Relaxed structures from a DFT study of gaseous RuF3; name: ruthenium trifluoride

They can include metastable forms and fragments. An ion may have rearranged or come apart. Learned potentials proposed many of the starting structures.

The neutral form of RuF3 (3 F and 1 Ru atoms, quartet), relaxed in ωB97X-D3(BJ):
4
pbc="F F F"
Ru -0.066 -0.192 0.252
F 0.311 0.915 -1.19
F 1.548 -0.068 1.133
F -1.793 -0.655 -0.195

The cation of RuF3 (3 F and 1 Ru atoms, charge +1, triplet), relaxed in ωB97X-D3(BJ):
4
pbc="F F F"
Ru -0.017 -0.058 0.071
F 0.317 1.06 -1.264
F 1.311 -0.245 1.181
F -1.611 -0.757 0.012

The anion of RuF3 (3 F and 1 Ru atoms, charge -1, quintet), relaxed in ωB97X-D3(BJ):
4
pbc="F F F"
Ru -0.003 -0.001 0.006
F 0.526 0.616 -1.835
F 1.406 -0.192 1.429
F -1.929 -0.423 0.4
